Relaxed structures from a DFT study of B on Al's site in YAl3N4 (Cm)

They can include metastable forms and reference structures, such as a clean host or a free molecule. Learned potentials proposed many of the starting structures, and made any amorphous part.

A periodic cell (Al26BN36Y9, charge +3, atomic moments summing to 0.7 μB), relaxed in r2SCAN:
72
Lattice="0 -9.8123 0 9.1326 0 5.0285 -8.6343 -4.9061 5.0669" pbc="T T T"
N 0.139 -8.239 1.195
N 0.144 -1.56 1.22
N 0.192 -4.879 1.295
N 2.8 -9.789 1.557
Al 1.803 -8.19 2.037
Al 1.904 -4.924 2.015
Al 1.834 -1.582 2.011
Al -1.339 -4.922 2.327
Al -1.343 -1.553 2.334
Al -1.317 -8.21 2.351
Al 4.523 -6.512 2.505
Al 4.377 -9.751 2.639
N -1.298 -6.546 3.292
N -1.306 -3.25 3.282
N -1.219 -9.805 3.385
N 4.566 -8.086 3.549
N 4.651 -4.863 3.474
N 4.58 -1.625 3.514
N 1.281 -4.938 3.837
Al 0.426 -3.317 3.839
N 1.222 -8.186 3.858
N 1.22 -1.657 3.871
N -4.623 -13.035 4.004
N -4.552 -9.79 3.988
N -4.614 -6.534 4.019
N 7.144 -6.468 4.005
Al 0.347 -6.556 4.248
Al 0.373 -9.808 4.365
Al 6.199 -8.116 4.484
Al 6.253 -4.818 4.508
Al 6.208 -1.628 4.473
Al -5.427 -11.328 4.624
Al -5.416 -8.237 4.638
Al -5.387 -4.89 4.772
Y -2.654 -9.749 5.022
Y -2.625 -13.065 5.081
Y 3.083 -11.462 5.117
Y 3.05 -8.102 5.141
Y -2.578 -6.432 5.127
Y 3.129 -4.893 5.109
N -0.103 -6.606 6.161
N -2.597 -11.414 6.417
N 3.376 -9.789 6.385
N -2.639 -8.114 6.408
N 3.594 -6.49 6.412
N -0.546 -5.329 6.445
N 3.556 -3.27 6.401
N -5.805 -11.444 6.529
N -5.825 -8.16 6.548
N 6.084 -8.198 6.46
N 6.113 -4.864 6.456
N 6.066 -1.571 6.455
N 0.097 -9.744 6.568
N -2.83 -4.779 6.592
Al 5.087 -9.78 7.103
Al -0.92 -8.106 7.131
Al 5.305 -6.529 7.091
Al 5.277 -3.234 7.071
Al -1.114 -10.979 7.329
B -1.655 -4.987 7.389
Al 1.976 -9.782 7.567
Al -4.108 -8.136 7.556
Al 2.763 -6.516 7.982
Al 2.768 -3.252 7.995
N 2.138 -11.411 8.547
N 2.158 -8.168 8.559
N 2.249 -4.883 8.661
N -1.646 -14.683 8.865
N -1.459 -8.111 8.983
Y 0.413 -4.903 9.83
Y 0.521 -11.437 10.047
Y 0.518 -8.154 10.024

A periodic cell (Al53BN72Y18), relaxed in r2SCAN:
144
Lattice="-6.4205 -3.2708 -10.0826 -5.9223 -11.4476 0.0128 -11.8446 6.5415 0.0256" pbc="T T T"
Y -12.336 -8.169 -10.062
Y -12.311 -4.882 -10.063
Y -12.3 -1.591 -10.06
Y -18.297 -9.726 -9.965
Y -24.09 -8.19 -9.998
Y -18.304 -6.62 -9.97
Y -18.273 -3.32 -10.048
N -21.76 -8.187 -8.85
N -12.28 -13.024 -8.74
N -12.155 -9.822 -8.73
N -12.172 -6.525 -8.73
N -18.076 -4.961 -8.707
N -12.197 -3.231 -8.714
N -18.108 -1.675 -8.709
N -12.169 0.059 -8.716
N -18.21 1.552 -8.725
N -15.403 -9.81 -8.583
N -9.508 -8.189 -8.617
N -15.401 -6.541 -8.571
N -21.335 -4.955 -8.578
N -9.55 -4.899 -8.614
N -15.432 -3.263 -8.57
N -9.55 -1.624 -8.607
N -15.424 0.033 -8.568
N -18.07 -8.174 -8.459
Al -10.453 -9.841 -7.986
Al -22.389 -6.585 -8.028
Al -10.474 -6.541 -7.984
Al -16.374 -4.915 -7.953
Al -10.495 -3.256 -7.969
Al -16.404 -1.626 -7.966
Al -10.465 0.021 -7.966
Al -16.476 1.661 -8.04
Al -16.276 -8.176 -7.896
Al -13.625 -9.823 -7.607
Al -13.633 -6.52 -7.604
Al -19.558 -5.012 -7.612
Al -7.802 -4.929 -7.631
Al -13.666 -3.222 -7.6
Al -19.591 -1.675 -7.597
Al -7.791 -1.628 -7.63
Al -13.64 0.102 -7.616
B -18.932 -8.175 -7.282
N -19.298 -6.804 -6.664
N -13.373 1.901 -6.668
N -13.545 -11.446 -6.606
N -13.499 -8.172 -6.648
N -7.648 -6.577 -6.631
N -13.534 -4.874 -6.621
N -19.468 -3.364 -6.624
N -7.641 -3.279 -6.645
N -13.532 -1.541 -6.616
N -5.104 -1.656 -6.154
N -11.023 -9.83 -6.114
N -11.042 -6.529 -6.114
N -16.952 -4.918 -6.084
N -11.05 -3.247 -6.098
N -16.988 -1.644 -6.105
N -11.026 0.019 -6.092
N -16.97 1.634 -6.132
N -16.817 -8.177 -6.018
Al -11.916 -11.47 -5.604
Al -11.893 -8.182 -5.612
Al -11.928 -4.889 -5.588
Al -17.858 -3.289 -5.589
Al -6.011 -3.277 -5.63
Al -11.926 -1.608 -5.574
Al -17.866 0.002 -5.6
Al -17.754 -6.572 -5.524
Al -11.83 1.666 -5.526
Y -20.892 -6.571 -5.106
Y -14.992 1.673 -5.135
Y -9.102 -9.819 -5.008
Y -14.896 -8.195 -4.952
Y -9.126 -6.529 -5.009
Y -15.018 -4.901 -4.997
Y -9.118 -3.272 -5.009
Y -15.057 -1.617 -5.024
Y -9.099 -0.019 -4.994
N -8.966 -11.502 -3.721
N -9.001 -8.166 -3.671
N -14.89 -3.243 -3.68
N -14.9 0.062 -3.722
N -14.924 3.266 -3.73
N -12.241 -8.183 -3.56
N -18.156 -6.561 -3.559
N -14.877 -6.534 -3.648
N -6.324 -6.535 -3.581
N -9.002 -4.9 -3.643
N -18.182 -3.261 -3.573
N -6.322 -3.276 -3.577
N -8.991 -1.656 -3.639
N -6.306 -0.021 -3.571
N -8.96 1.601 -3.636
N -12.228 -4.896 -3.547
N -12.227 -1.621 -3.539
N -12.217 1.641 -3.543
Al -7.288 -8.167 -2.951
Al -13.221 3.267 -2.951
Al -13.177 -6.53 -2.897
Al -19.11 -4.918 -2.909
Al -7.282 -4.902 -2.93
Al -13.193 -3.257 -2.917
Al -7.273 -1.651 -2.923
Al -13.207 0.013 -2.939
Al -7.25 1.61 -2.91
Al -10.474 -8.176 -2.553
Al -16.391 -6.548 -2.577
Al -16.407 -3.261 -2.602
Al -4.542 -3.273 -2.613
Al -16.382 0.022 -2.593
Al -4.524 -0.029 -2.608
Al -10.482 -4.9 -2.536
Al -10.471 -1.638 -2.527
Al -10.447 1.636 -2.544
N -16.313 -4.896 -1.678
N -10.333 -9.838 -1.604
N -4.431 -4.903 -1.61
N -16.259 -1.627 -1.612
N -4.412 -1.648 -1.609
N -10.326 3.281 -1.577
N -10.393 -6.542 -1.529
N -10.379 -3.274 -1.511
N -10.333 0.007 -1.549
N -7.867 -8.17 -1.084
N -7.852 -4.908 -1.059
N -13.763 -3.281 -1.063
N -13.774 -0.006 -1.076
N -1.888 -0.006 -1.085
N -13.788 3.26 -1.095
N -13.757 -6.524 -1.046
N -7.834 -1.638 -1.048
N -7.82 1.642 -1.04
Al -8.712 -9.83 -0.567
Al -14.739 -4.902 -0.578
Al -14.655 -1.655 -0.569
Al -2.793 -1.63 -0.582
Al -14.664 1.626 -0.563
Al -8.743 -6.542 -0.546
Al -8.729 -3.267 -0.529
Al -8.714 0.007 -0.529
Al -8.718 3.292 -0.545
Y -5.928 -8.158 -0.029
Y -11.867 3.222 0

A periodic cell (Al53BN72Y18, charge +2), relaxed in r2SCAN:
144
Lattice="-6.4205 -3.2708 -10.0826 -5.9223 -11.4476 0.0128 -11.8446 6.5415 0.0256" pbc="T T T"
Y -18.291 -3.345 -10.052
Y -18.351 -9.614 -9.819
Y -18.377 -6.711 -9.832
N -12.218 -13.089 -8.751
N -12.148 -9.84 -8.772
N -12.158 -6.504 -8.766
N -21.534 -8.185 -8.729
N -19.957 -8.165 -8.74
N -18.103 -5.003 -8.703
N -12.204 -3.202 -8.735
N -18.12 -1.689 -8.715
N -12.186 0.114 -8.722
N -18.141 1.604 -8.727
N -15.399 -9.822 -8.6
N -9.512 -8.183 -8.614
N -15.395 -6.518 -8.586
N -21.334 -4.939 -8.567
N -9.528 -4.891 -8.618
N -15.449 -3.272 -8.575
N -9.542 -1.616 -8.624
N -15.43 0.014 -8.57
Al -10.533 -13.051 -8.003
Al -10.46 -9.82 -8.009
Al -10.467 -6.531 -8.011
Al -16.386 -4.909 -7.954
Al -10.5 -3.249 -7.985
Al -16.425 -1.654 -7.959
Al -10.463 0.019 -7.975
Al -16.459 1.583 -7.979
Al -15.633 -8.171 -7.663
Al -13.56 -9.913 -7.621
Al -13.568 -6.424 -7.62
Al -19.592 -4.977 -7.609
Al -7.771 -4.916 -7.634
Al -13.674 -3.204 -7.615
Al -19.597 -1.666 -7.596
Al -7.767 -1.665 -7.642
Al -13.674 0.074 -7.628
B -19.506 -8.171 -7.316
N -13.712 -8.171 -6.764
N -19.295 -6.825 -6.691
N -13.378 1.926 -6.705
N -13.54 -11.491 -6.613
N -7.647 -6.562 -6.634
N -13.539 -4.838 -6.614
N -19.496 -3.357 -6.607
N -7.618 -3.284 -6.64
N -13.546 -1.535 -6.621
N -11.11 -9.805 -6.146
N -16.744 -8.172 -6.115
N -11.115 -6.541 -6.143
N -16.978 -4.929 -6.1
N -11.047 -3.237 -6.109
N -17.003 -1.658 -6.098
N -5.078 -1.646 -6.131
N -11.047 0.039 -6.121
N -16.941 1.618 -6.101
Al -11.929 -11.484 -5.582
Al -11.954 -8.173 -5.635
Al -17.736 -6.605 -5.573
Al -6.029 -6.549 -5.602
Al -11.939 -4.863 -5.575
Al -17.879 -3.296 -5.574
Al -5.998 -3.284 -5.611
Al -11.934 -1.597 -5.581
Al -11.814 1.707 -5.584
Y -20.866 -6.558 -5.072
Y -14.959 1.657 -5.09
Y -9.174 -9.793 -5.028
Y -9.173 -6.52 -5.034
Y -15.04 -4.893 -4.997
Y -9.116 -3.287 -5.009
Y -15.068 -1.619 -5.018
Y -9.124 -0.044 -5.004
Y -14.883 -8.191 -4.834
N -8.987 -11.471 -3.733
N -9.04 -8.147 -3.68
N -14.892 -3.246 -3.669
N -14.912 0.05 -3.705
N -14.924 3.272 -3.716
N -12.305 -8.186 -3.612
N -18.151 -6.554 -3.574
N -14.881 -6.493 -3.611
N -6.341 -6.539 -3.575
N -12.237 -4.887 -3.551
N -9.046 -4.916 -3.633
N -18.181 -3.264 -3.554
N -6.345 -3.285 -3.581
N -9.028 -1.674 -3.633
N -12.235 -1.61 -3.558
N -6.325 -0.033 -3.579
N -8.982 1.555 -3.622
N -12.223 1.658 -3.58
Al -7.316 -8.161 -2.963
Al -13.161 -6.516 -2.887
Al -19.129 -4.901 -2.94
Al -7.315 -4.914 -2.935
Al -13.179 -3.234 -2.922
Al -7.304 -1.665 -2.928
Al -13.207 0.017 -2.944
Al -7.266 1.576 -2.907
Al -13.211 3.272 -2.942
Al -16.396 -6.531 -2.555
Al -16.396 -3.257 -2.584
Al -4.563 -3.274 -2.616
Al -16.399 0.026 -2.584
Al -4.546 -0.028 -2.619
Al -10.51 -8.158 -2.549
Al -10.523 -4.899 -2.509
Al -10.506 -1.659 -2.513
Al -10.477 1.617 -2.542
N -10.368 -9.833 -1.626
N -16.249 -4.888 -1.61
N -4.445 -4.895 -1.607
N -16.264 -1.622 -1.598
N -4.421 -1.644 -1.624
N -10.332 3.278 -1.585
N -10.486 -6.543 -1.477
N -10.365 -0.001 -1.547
N -10.467 -3.288 -1.447
N -7.895 -8.166 -1.098
N -7.895 -4.912 -1.065
N -13.709 -3.224 -1.066
N -7.868 -1.65 -1.058
N -13.779 0.018 -1.081
N -1.919 0.003 -1.112
N -13.774 3.273 -1.086
N -13.695 -6.573 -1.04
N -7.83 1.62 -1.044
Al -8.747 -9.82 -0.591
Al -8.785 -6.546 -0.566
Al -14.624 -4.898 -0.592
Al -2.826 -4.901 -0.591
Al -14.65 -1.628 -0.586
Al -2.812 -1.635 -0.592
Al -8.712 3.273 -0.566
Al -8.773 -3.269 -0.544
Al -8.74 -0.002 -0.537
Y -5.947 -8.193 -0.047
Y -17.743 -4.93 0.011
Y -5.948 -4.895 -0.001
Y -5.913 -1.579 -0.013
Y -5.894 1.723 0.009
Y -11.855 3.225 0.015

A periodic cell (Al53BN72Y18, charge +4), relaxed in r2SCAN:
144
Lattice="-6.4205 -3.2708 -10.0826 -5.9223 -11.4476 0.0128 -11.8446 6.5415 0.0256" pbc="T T T"
Y -12.311 -1.544 -10.069
Y -18.275 -3.325 -10.043
Y -18.25 -9.616 -9.879
Y -18.303 -6.704 -9.832
N -21.246 -8.496 -8.913
N -12.127 -9.847 -8.764
N -12.149 -6.493 -8.764
N -12.202 -13.057 -8.727
N -18.1 -4.999 -8.704
N -12.193 -3.192 -8.73
N -18.106 -1.668 -8.707
N -12.173 0.144 -8.733
N -18.12 1.622 -8.719
N -15.391 -9.82 -8.608
N -20.049 -8.201 -8.587
N -9.495 -8.154 -8.606
N -15.405 -6.519 -8.588
N -9.509 -4.879 -8.612
N -15.443 -3.272 -8.571
N -9.527 -1.608 -8.618
N -15.416 0.014 -8.558
N -21.33 -4.902 -8.517
Al -10.45 -9.735 -7.994
Al -10.459 -6.507 -8.008
Al -10.49 -3.244 -7.98
Al -10.45 0.026 -7.973
Al -16.37 -4.904 -7.95
Al -16.416 -1.671 -7.945
Al -16.512 1.469 -7.897
Al -10.735 -12.641 -7.802
Al -15.62 -8.172 -7.66
Al -13.547 -9.906 -7.613
Al -13.559 -6.417 -7.618
Al -19.574 -4.939 -7.599
Al -7.763 -4.903 -7.622
Al -13.664 -3.206 -7.614
Al -7.786 -1.656 -7.62
Al -19.579 -1.641 -7.585
Al -13.653 0.046 -7.631
B -19.514 -8.2 -7.173
N -13.706 -8.164 -6.77
N -19.284 -6.835 -6.711
N -13.361 1.901 -6.693
N -13.525 -11.478 -6.592
N -7.625 -6.544 -6.62
N -13.537 -4.835 -6.611
N -19.48 -3.339 -6.603
N -7.594 -3.269 -6.631
N -13.534 -1.537 -6.619
N -11.106 -9.791 -6.134
N -16.738 -8.178 -6.111
N -11.108 -6.531 -6.144
N -16.976 -4.93 -6.102
N -11.034 -3.236 -6.107
N -16.985 -1.654 -6.084
N -11.041 0.035 -6.124
N -16.929 1.626 -6.06
N -5.09 -1.585 -6.036
Al -11.944 -8.157 -5.634
Al -17.707 -6.606 -5.572
Al -6.024 -6.559 -5.562
Al -11.929 -4.858 -5.582
Al -17.868 -3.29 -5.569
Al -6 -3.273 -5.572
Al -11.92 -1.604 -5.582
Al -11.78 1.694 -5.559
Al -11.958 -11.424 -5.483
Y -14.944 1.629 -5.052
Y -9.16 -9.796 -5.024
Y -20.839 -6.555 -5.033
Y -9.168 -6.519 -5.035
Y -15.032 -4.896 -4.993
Y -9.106 -3.289 -5.004
Y -15.046 -1.64 -5.005
Y -9.128 -0.051 -4.995
Y -14.868 -8.192 -4.836
N -8.977 -11.467 -3.714
N -9.031 -8.151 -3.687
N -14.901 0.024 -3.682
N -14.923 3.261 -3.709
N -12.291 -8.193 -3.619
N -18.165 -6.565 -3.598
N -14.874 -6.496 -3.597
N -6.329 -6.544 -3.56
N -12.218 -4.893 -3.552
N -9.03 -4.919 -3.628
N -18.179 -3.263 -3.559
N -14.878 -3.264 -3.64
N -6.335 -3.282 -3.568
N -9.02 -1.68 -3.626
N -12.223 -1.62 -3.551
N -12.224 1.648 -3.58
N -8.98 1.557 -3.622
N -6.327 -0.019 -3.541
Al -7.314 -8.162 -2.968
Al -13.125 -6.537 -2.923
Al -19.12 -4.896 -2.929
Al -7.301 -4.915 -2.926
Al -13.149 -3.241 -2.926
Al -7.303 -1.668 -2.911
Al -13.192 -0.001 -2.931
Al -7.27 1.581 -2.893
Al -13.21 3.259 -2.936
Al -10.493 -8.178 -2.556
Al -16.428 -6.559 -2.59
Al -16.421 -3.253 -2.606
Al -4.558 -3.278 -2.6
Al -16.392 0.016 -2.571
Al -4.537 -0.029 -2.599
Al -10.504 -4.899 -2.52
Al -10.494 -1.654 -2.508
Al -10.47 1.613 -2.538
N -10.36 -9.836 -1.614
N -16.303 -4.907 -1.644
N -4.434 -4.905 -1.598
N -16.255 -1.643 -1.591
N -4.408 -1.647 -1.615
N -10.328 3.281 -1.586
N -10.45 -6.557 -1.489
N -10.359 -0.001 -1.544
N -10.455 -3.293 -1.437
N -7.889 -8.172 -1.105
N -13.634 -6.577 -1.063
N -7.878 -4.912 -1.059
N -13.769 -0.004 -1.065
N -1.899 0.003 -1.098
N -13.762 3.266 -1.084
N -13.689 -3.276 -1.04
N -7.863 -1.649 -1.048
N -7.828 1.626 -1.038
Al -14.618 -4.949 -0.858
Al -8.74 -9.821 -0.587
Al -8.752 -6.547 -0.569
Al -2.815 -4.905 -0.586
Al -14.639 -1.649 -0.601
Al -2.801 -1.637 -0.584
Al -8.699 3.273 -0.584
Al -8.751 -3.269 -0.536
Al -8.734 -0.002 -0.531
Y -5.956 -8.172 -0.071
Y -17.741 -4.908 0.03
Y -5.936 -4.886 0.009
Y -5.906 -1.569 -0.01
Y -11.849 3.236 0.015

A periodic cell (Al53BN72Y18, charge -1, atomic moments summing to 0.6 μB), relaxed in r2SCAN:
144
Lattice="-6.4205 -3.2708 -10.0826 -5.9223 -11.4476 0.0128 -11.8446 6.5415 0.0256" pbc="T T T"
Y -18.262 -9.727 -9.976
Y -24.12 -8.173 -10.023
Y -12.346 -4.856 -10.046
Y -12.284 -1.594 -10.033
Y -18.357 -3.316 -9.947
Y -18.446 -6.603 -9.843
N -21.767 -8.14 -8.852
N -21.719 -4.893 -8.859
N -12.374 -13.036 -8.768
N -12.238 -9.716 -8.747
N -12.162 -6.487 -8.702
N -12.193 -3.233 -8.684
N -18.056 -1.606 -8.713
N -12.148 0.063 -8.713
N -18.202 1.583 -8.727
N -15.405 -9.805 -8.571
N -9.496 -8.154 -8.619
N -18.013 -4.951 -8.629
N -9.541 -4.877 -8.601
N -9.575 -1.617 -8.593
N -15.361 -6.54 -8.525
N -15.401 -3.243 -8.522
N -15.394 0.069 -8.547
N -18.017 -8.221 -8.441
Al -10.607 -13.053 -8.123
Al -10.504 -9.824 -8.058
Al -10.461 -6.52 -7.975
Al -16.296 -4.908 -7.975
Al -16.471 1.71 -8.04
Al -16.242 -8.183 -7.86
Al -10.492 -3.254 -7.949
Al -16.369 -1.577 -7.941
Al -10.455 0.027 -7.945
Al -13.656 -9.794 -7.604
Al -13.606 -6.514 -7.563
Al -7.793 -4.877 -7.629
Al -13.644 -3.217 -7.558
Al -19.552 -1.568 -7.601
Al -7.832 -1.604 -7.627
Al -13.607 0.097 -7.601
B -18.841 -8.279 -7.233
Al -18.935 -4.981 -7.037
N -13.556 -11.414 -6.603
N -13.487 -8.156 -6.621
N -19.158 -6.982 -6.562
N -7.621 -6.493 -6.625
N -13.548 -4.87 -6.569
N -7.663 -3.241 -6.628
N -19.304 -3.125 -6.604
N -13.501 -1.54 -6.605
N -13.297 1.808 -6.649
N -5.13 -1.614 -6.198
N -11.008 -9.818 -6.147
N -11.022 -6.52 -6.093
N -17.113 -4.925 -6.078
N -11.054 -3.258 -6.074
N -16.895 -1.542 -6.064
N -10.981 -0.011 -6.061
N -16.955 1.705 -6.131
N -16.727 -8.239 -5.959
Al -11.913 -11.442 -5.625
Al -11.863 -8.185 -5.615
Al -5.995 -6.462 -5.616
Al -6.019 -3.223 -5.64
Al -11.905 -1.613 -5.552
Al -11.927 -4.895 -5.545
Al -17.814 -3.117 -5.484
Al -11.779 1.622 -5.476
Al -17.721 -6.707 -5.382
Y -20.89 -6.506 -5.204
Y -14.96 1.73 -5.152
Y -9.036 -9.89 -5.112
Y -9.091 -6.553 -4.987
Y -15.114 -4.915 -5.022
Y -9.127 -3.278 -4.981
Y -14.976 -1.577 -4.979
Y -14.818 -8.223 -4.887
Y -9.064 -0.036 -4.948
N -9.002 -11.515 -3.698
N -8.994 -8.236 -3.696
N -14.898 -3.279 -3.711
N -14.896 0.138 -3.728
N -14.926 3.321 -3.745
N -12.259 -8.189 -3.553
N -14.88 -6.512 -3.643
N -6.358 -6.498 -3.6
N -9.035 -4.908 -3.625
N -6.351 -3.252 -3.572
N -18.174 -3.249 -3.552
N -9.044 -1.676 -3.579
N -6.338 -0.019 -3.556
N -8.975 1.568 -3.572
N -18.127 -6.578 -3.482
N -12.224 -4.895 -3.519
N -12.263 -1.617 -3.525
N -12.21 1.65 -3.511
Al -7.293 -8.17 -2.93
Al -13.176 -6.511 -2.883
Al -19.144 -4.923 -2.918
Al -7.31 -4.884 -2.927
Al -13.212 -3.271 -2.904
Al -7.307 -1.649 -2.893
Al -13.217 0.046 -2.913
Al -7.254 1.599 -2.868
Al -13.25 3.282 -2.937
Al -10.458 -8.207 -2.566
Al -16.411 -3.253 -2.614
Al -4.544 -3.245 -2.629
Al -4.535 -0.026 -2.6
Al -16.409 0.06 -2.634
Al -16.371 -6.541 -2.538
Al -10.496 -4.902 -2.494
Al -10.525 -1.646 -2.462
Al -10.463 1.631 -2.49
N -16.308 -4.879 -1.671
N -16.297 -1.596 -1.729
N -10.334 -9.839 -1.582
N -4.455 -4.883 -1.625
N -4.444 -1.644 -1.584
N -10.371 -6.573 -1.54
N -10.401 0.006 -1.467
N -10.297 3.291 -1.545
N -10.472 -3.289 -1.413
N -7.829 -8.162 -1.068
N -7.892 -4.885 -1.055
N -13.81 -3.25 -1.081
N -13.797 0.025 -1.079
N -1.908 -0.005 -1.088
N -13.81 3.276 -1.087
N -13.748 -6.503 -1.032
N -7.882 -1.636 -1.015
N -7.821 1.638 -0.998
Al -8.693 -9.812 -0.555
Al -14.748 -4.875 -0.575
Al -2.846 -4.894 -0.59
Al -14.738 -1.617 -0.609
Al -2.817 -1.616 -0.574
Al -8.726 -6.553 -0.537
Al -8.786 -3.266 -0.493
Al -8.75 0.019 -0.49
Al -8.7 3.307 -0.507
Y -5.831 -8.114 0.004
Y -5.946 -4.828 -0.001
Y -11.876 3.256 -0.014

A periodic cell (Al53BN72Y18, charge +3, atomic moments summing to 0.7 μB), relaxed in r2SCAN:
144
Lattice="-6.4205 -3.2708 -10.0826 -5.9223 -11.4476 0.0128 -11.8446 6.5415 0.0256" pbc="T T T"
Y -18.289 -3.341 -10.048
Y -18.314 -9.615 -9.834
Y -18.336 -6.711 -9.843
N -12.211 -13.096 -8.752
N -12.147 -9.844 -8.774
N -21.456 -8.18 -8.784
N -12.159 -6.502 -8.767
N -18.102 -5.013 -8.707
N -12.203 -3.2 -8.733
N -18.118 -1.684 -8.714
N -12.185 0.126 -8.726
N -18.134 1.608 -8.727
N -15.405 -9.821 -8.602
N -20.055 -8.173 -8.624
N -9.512 -8.182 -8.613
N -15.402 -6.519 -8.587
N -21.336 -4.945 -8.558
N -9.525 -4.89 -8.62
N -15.45 -3.271 -8.573
N -9.539 -1.616 -8.625
N -15.429 0.022 -8.561
Al -10.565 -13.004 -7.97
Al -10.463 -9.81 -8.007
Al -10.468 -6.528 -8.012
Al -16.379 -4.908 -7.952
Al -10.499 -3.249 -7.984
Al -16.426 -1.661 -7.953
Al -10.458 0.018 -7.973
Al -16.492 1.536 -7.944
Al -15.628 -8.171 -7.659
Al -13.557 -9.913 -7.62
Al -13.565 -6.423 -7.618
Al -19.592 -4.958 -7.614
Al -7.773 -4.914 -7.632
Al -13.673 -3.207 -7.614
Al -19.598 -1.66 -7.597
Al -7.768 -1.667 -7.639
Al -13.671 0.057 -7.629
B -19.518 -8.174 -7.221
N -13.713 -8.172 -6.767
N -19.289 -6.82 -6.697
N -13.369 1.921 -6.702
N -13.534 -11.493 -6.615
N -7.643 -6.559 -6.634
N -13.542 -4.838 -6.611
N -19.494 -3.353 -6.613
N -7.612 -3.284 -6.639
N -13.542 -1.536 -6.62
N -11.111 -9.802 -6.144
N -16.742 -8.171 -6.108
N -11.116 -6.539 -6.143
N -16.978 -4.927 -6.101
N -11.045 -3.238 -6.108
N -16.999 -1.658 -6.093
N -5.074 -1.644 -6.119
N -11.044 0.038 -6.121
N -16.936 1.617 -6.086
Al -11.932 -11.475 -5.571
Al -11.952 -8.169 -5.636
Al -17.722 -6.601 -5.567
Al -6.032 -6.557 -5.588
Al -11.938 -4.862 -5.577
Al -17.88 -3.293 -5.576
Al -6.001 -3.284 -5.599
Al -11.929 -1.6 -5.58
Al -11.794 1.702 -5.569
Y -20.863 -6.553 -5.057
Y -14.956 1.644 -5.072
Y -9.172 -9.786 -5.031
Y -9.173 -6.515 -5.036
Y -15.038 -4.892 -4.99
Y -9.114 -3.286 -5.008
Y -15.062 -1.627 -5.014
Y -9.118 -0.044 -5.004
Y -14.873 -8.186 -4.83
N -8.996 -11.463 -3.732
N -9.05 -8.142 -3.681
N -14.895 -3.249 -3.653
N -14.914 0.039 -3.695
N -14.932 3.268 -3.716
N -12.311 -8.182 -3.609
N -18.168 -6.557 -3.588
N -14.886 -6.49 -3.597
N -6.345 -6.539 -3.572
N -9.051 -4.915 -3.629
N -18.195 -3.258 -3.562
N -6.349 -3.285 -3.581
N -9.031 -1.673 -3.632
N -12.237 -1.613 -3.553
N -6.332 -0.029 -3.579
N -8.988 1.559 -3.623
N -12.231 1.655 -3.582
N -12.238 -4.886 -3.546
Al -7.327 -8.156 -2.964
Al -13.158 -6.514 -2.888
Al -19.139 -4.894 -2.942
Al -7.318 -4.913 -2.932
Al -13.175 -3.235 -2.921
Al -7.307 -1.664 -2.926
Al -13.208 0.009 -2.937
Al -7.271 1.579 -2.905
Al -13.22 3.267 -2.942
Al -10.518 -8.162 -2.552
Al -16.424 -6.541 -2.573
Al -4.571 -3.276 -2.613
Al -16.425 -3.246 -2.601
Al -16.405 0.021 -2.579
Al -4.554 -0.026 -2.617
Al -10.524 -4.896 -2.512
Al -10.506 -1.649 -2.514
Al -10.48 1.619 -2.541
N -10.378 -9.832 -1.625
N -16.3 -4.888 -1.637
N -4.447 -4.899 -1.607
N -16.267 -1.63 -1.594
N -4.428 -1.645 -1.627
N -10.339 3.284 -1.584
N -10.488 -6.544 -1.471
N -10.368 0.004 -1.546
N -10.467 -3.281 -1.44
N -7.9 -8.167 -1.1
N -7.897 -4.91 -1.063
N -7.871 -1.644 -1.057
N -13.779 0.008 -1.074
N -1.932 0.003 -1.116
N -13.779 3.27 -1.089
N -13.693 -6.546 -1.023
N -13.704 -3.248 -1.047
N -7.836 1.632 -1.042
Al -14.666 -4.896 -0.712
Al -8.757 -9.818 -0.593
Al -8.778 -6.545 -0.564
Al -2.829 -4.905 -0.59
Al -14.653 -1.635 -0.585
Al -2.822 -1.638 -0.596
Al -8.717 3.282 -0.567
Al -8.764 -3.265 -0.54
Al -8.742 0.004 -0.535
Y -5.955 -8.194 -0.05
Y -5.949 -4.895 0.001
Y -5.916 -1.577 -0.011
Y -5.899 1.723 0.011
Y -11.864 3.225 0.013
Y -11.848 6.517 -0.007

A periodic cell (Al26BN36Y9), relaxed in r2SCAN:
72
Lattice="0 -9.8123 0 9.1326 0 5.0285 -8.6343 -4.9061 5.0669" pbc="T T T"
N -0.11 -8.156 1.301
N -0.004 -4.836 1.366
N 0.029 -1.706 1.41
Al 1.688 -8.155 1.96
Al 1.756 -4.925 2.041
Al 1.784 -1.601 2.059
Al -1.411 -11.462 2.528
Al -1.431 -8.174 2.537
Al -1.412 -4.885 2.534
N 4.916 -1.394 3.402
N -1.272 -9.814 3.514
N 5.058 -8.448 3.484
N -1.296 -6.531 3.528
N 4.832 -4.903 3.499
N -1.34 -3.273 3.581
N -4.703 -13.064 3.942
N -4.701 -9.826 3.943
N 1.261 -8.169 3.873
N 1.237 -4.909 3.919
N -4.649 -6.525 3.957
N 7.133 -6.545 3.971
N 1.28 -1.624 3.952
Al -5.644 -11.448 4.437
Al -5.605 -4.898 4.42
Al 0.383 -9.797 4.455
Al -5.525 -8.164 4.466
Al 0.368 -6.552 4.455
Al 0.359 -3.268 4.466
Al 6.377 -4.815 4.628
Al 6.446 -1.624 4.565
Al 6.542 -8.305 4.712
Y 3.282 -8.213 4.828
Y 3.28 -1.598 4.926
Y -8.602 -8.155 5.05
Y 3.181 -4.921 4.981
Y -8.58 -11.397 5.091
Y -2.796 -9.856 5.091
Y -8.435 -4.949 5.138
Y -2.862 -13.136 5.216
Y -2.769 -6.472 5.168
N -6.247 -4.887 6.246
N -6.253 -11.438 6.259
N 3.345 -9.777 6.279
N 3.376 -6.614 6.261
N 3.387 -3.242 6.278
N -2.359 -11.474 6.4
N -2.553 -8.181 6.39
N 0.148 -9.767 6.488
N 0.122 -6.57 6.482
N 0.175 -3.298 6.472
N 5.995 -1.629 6.528
N -5.813 -8.159 6.568
N 5.993 -8.195 6.585
N 5.995 -4.895 6.561
N -2.493 -4.909 6.66
Al -0.631 -11.451 7.071
Al 5.007 -9.81 7.129
Al -0.84 -8.179 7.127
Al 5.029 -6.554 7.13
Al 5.03 -3.256 7.14
Al -0.685 -4.92 7.203
Al 1.896 -9.776 7.423
Al 1.901 -6.578 7.403
Al 1.908 -3.27 7.401
Al -3.99 -8.135 7.526
B -3.26 -4.93 7.896
Al -3.166 -11.527 7.992
N 1.91 -11.439 8.342
N 1.976 -4.923 8.312
N 2.023 -8.168 8.449
N -1.401 -8.164 9.03
N -1.254 -4.964 9.091
